Relaxed structures: Fm-3m BaSe(100) on I4/mmm Sr4P2O(001)

1 cell of BaSe(100) on 1 of Sr4P2O(001), with [01-1] along [010]; the film is strained by +2.6% and +2.6% in the plane and −0.7% along its normal. The learned potential PET-MAD placed the film on the substrate, for up to three pairs of terminations. DFT then relaxed up to 6 Å on each side of the interface, with the rest of the substrate held and the rest of the film rigid, and the same atoms of each slab alone.

The interface (6 Ba, 3 O, 6 P, 6 Se and 12 Sr atoms), relaxed in r2SCAN+rVV10:
33
Lattice="4.796 0 0 0 4.796 0 0 0 53.76" pbc="T T F"
Sr 0.003 0.01 6.522
P 2.391 2.393 7.088
O 4.795 4.795 9.115
Sr 2.397 0 9.232
Sr 4.793 2.398 9.235
P 2.398 2.398 11.443
Sr 0 0 12.079
Sr 2.398 2.398 14.47
P 0 0 15.107
Sr 2.398 0 17.261
Sr 0 2.398 17.261
O 2.398 2.398 17.261
P 0 0 19.416
Sr 2.398 2.398 20.052
Sr 0 0 22.444
P 2.398 2.398 23.08
O 0.001 0 25.245
Sr 2.399 0 25.231
Sr 0 2.398 25.229
P 2.399 2.398 27.426
Sr 0.002 0 27.941
Ba 2.399 2.398 30.806
Se 0.001 0 30.94
Se 2.397 2.396 34.148
Ba 0 4.794 34.175
Ba 2.397 2.396 37.444
Se 4.795 4.793 37.444
Se 2.397 2.396 40.725
Ba 4.795 4.793 40.725
Se 4.794 0.002 44.014
Ba 2.402 2.401 44.022
Ba 0.001 0 47.215
Se 2.397 2.399 47.242

The strained slab of Fm-3m BaSe(100) alone (6 Ba and 6 Se atoms), relaxed in r2SCAN+rVV10:
12
Lattice="4.796 0 0 0 4.796 0 0 0 30.24" pbc="T T F"
Ba 2.398 2.398 6.989
Se 0 4.793 6.959
Se 2.396 2.399 10.192
Ba 4.795 4.793 10.185
Ba 2.397 2.393 13.482
Se 0 4.792 13.482
Se 2.397 2.393 16.764
Ba 0 4.792 16.764
Se 4.794 0 20.053
Ba 2.402 2.399 20.06
Se 2.397 2.397 23.281
Ba 0.001 4.794 23.254
